Relaxed crystal structures

KSbSe2 (C2/c), relaxed in r2SCAN+rVV10:
{"group": "C2/c", "cell": {"a": 9.034, "b": 9.296, "c": 7.205, "beta": 121.8}, "sites": [["K", "4e", 0, 0.1436, 0.25], ["Sb", "4e", 0, 0.5927, 0.25], ["Se", "8f", 0.2111, 0.4196, 0.2228]]}

K3SbS4 (I-43m), relaxed in r2SCAN+rVV10:
{"group": "I-43m", "cell": {"a": 7.651}, "sites": [["K", "6b", 0, 0.5, 0.5], ["Sb", "2a", 0, 0, 0], ["S", "8c", 0.178, 0.178, 0.178]]}

KSbTe2 (Fd-3m), relaxed in r2SCAN+rVV10:
{"group": "Fd-3m", "origin": 2, "cell": {"a": 13.06}, "sites": [["K", "16c", 0, 0, 0], ["Sb", "16d", 0.5, 0.5, 0.5], ["Te", "32e", 0.2621, 0.2621, 0.2621]]}

KTlSb2Te4 (R-3m), relaxed in r2SCAN+rVV10:
{"group": "R-3m", "cell": {"a": 4.44, "c": 48.121}, "sites": [["K", "3a", 0, 0, 0], ["Tl", "3b", 0, 0, 0.5], ["Sb", "6c", 0, 0, 0.2482], ["Te", "6c", 0, 0, 0.121], ["Te", "6c", 0, 0, 0.3828]]}

KSn2SbTe4 (R-3m), relaxed in r2SCAN+rVV10:
{"group": "R-3m", "cell": {"a": 4.443, "c": 47.102}, "sites": [["K", "3a", 0, 0, 0], ["Sb", "3b", 0, 0, 0.5], ["Sn", "6c", 0, 0, 0.248], ["Te", "6c", 0, 0, 0.1296], ["Te", "6c", 0, 0, 0.3837]]}

KSn3SbTe5 (R3m), relaxed in r2SCAN+rVV10:
{"group": "R3m", "cell": {"a": 4.446, "c": 58.349}, "sites": [["K", "3a", 0, 0, 0], ["Sb", "3a", 0, 0, 0.8013], ["Sn", "3a", 0, 0, 0.2001], ["Sn", "3a", 0, 0, 0.4023], ["Sn", "3a", 0, 0, 0.5982], ["Te", "3a", 0, 0, 0.1047], ["Te", "3a", 0, 0, 0.2928], ["Te", "3a", 0, 0, 0.498], ["Te", "3a", 0, 0, 0.7075], ["Te", "3a", 0, 0, 0.8952]]}

KSn3SbTe5 (R3m), relaxed in r2SCAN:
{"group": "R3m", "cell": {"a": 4.476, "c": 58.895}, "sites": [["K", "3a", 0, 0, 0], ["Sb", "3a", 0, 0, 0.8012], ["Sn", "3a", 0, 0, 0.2001], ["Sn", "3a", 0, 0, 0.4022], ["Sn", "3a", 0, 0, 0.5983], ["Te", "3a", 0, 0, 0.1049], ["Te", "3a", 0, 0, 0.2925], ["Te", "3a", 0, 0, 0.4976], ["Te", "3a", 0, 0, 0.7077], ["Te", "3a", 0, 0, 0.8948]]}

KGe2SbTe4 (R-3m), relaxed in r2SCAN+rVV10:
{"group": "R-3m", "cell": {"a": 4.289, "c": 46.15}, "sites": [["K", "3a", 0, 0, 0], ["Sb", "3b", 0, 0, 0.5], ["Ge", "6c", 0, 0, 0.2482], ["Te", "6c", 0, 0, 0.1272], ["Te", "6c", 0, 0, 0.3865]]}

KSn2SbTe4 (P2/m), no spin, relaxed in r2SCAN+rVV10:
{"group": "P2/m", "cell": {"a": 7.943, "b": 4.465, "c": 7.756, "beta": 108.28}, "sites": [["K", "1a", 0, 0, 0], ["Sb", "1e", 0.5, 0.5, 0], ["Sn", "1f", 0, 0.5, 0.5], ["Sn", "1g", 0.5, 0, 0.5], ["Te", "2m", 0.7383, 0, 0.2515], ["Te", "2n", 0.2701, 0.5, 0.2633]]}

KPb3SbTe5 (R3m), relaxed in r2SCAN+rVV10:
{"group": "R3m", "cell": {"a": 4.511, "c": 59.498}, "sites": [["K", "3a", 0, 0, 0], ["Sb", "3a", 0, 0, 0.8008], ["Pb", "3a", 0, 0, 0.2002], ["Pb", "3a", 0, 0, 0.401], ["Pb", "3a", 0, 0, 0.5998], ["Te", "3a", 0, 0, 0.1057], ["Te", "3a", 0, 0, 0.2946], ["Te", "3a", 0, 0, 0.4962], ["Te", "3a", 0, 0, 0.7061], ["Te", "3a", 0, 0, 0.8954]]}

KSr3SbTe5 (R3m), no spin, relaxed in r2SCAN+rVV10:
{"group": "R3m", "cell": {"a": 4.696, "c": 58.339}, "sites": [["K", "3a", 0, 0, 0], ["Sb", "3a", 0, 0, 0.8003], ["Sr", "3a", 0, 0, 0.1992], ["Sr", "3a", 0, 0, 0.3999], ["Sr", "3a", 0, 0, 0.5991], ["Te", "3a", 0, 0, 0.1069], ["Te", "3a", 0, 0, 0.2954], ["Te", "3a", 0, 0, 0.4952], ["Te", "3a", 0, 0, 0.7062], ["Te", "3a", 0, 0, 0.8953]]}

KSn3SbTe5 (R-3m), relaxed in r2SCAN+rVV10:
{"group": "R-3m", "cell": {"a": 4.445, "c": 116.673}, "sites": [["Sb", "3a", 0, 0, 0], ["Sb", "3b", 0, 0, 0.5], ["K", "6c", 0, 0, 0.4006], ["Sn", "6c", 0, 0, 0.1015], ["Sn", "6c", 0, 0, 0.1994], ["Sn", "6c", 0, 0, 0.3005], ["Te", "6c", 0, 0, 0.0469], ["Te", "6c", 0, 0, 0.1516], ["Te", "6c", 0, 0, 0.2458], ["Te", "6c", 0, 0, 0.3483], ["Te", "6c", 0, 0, 0.4531]]}
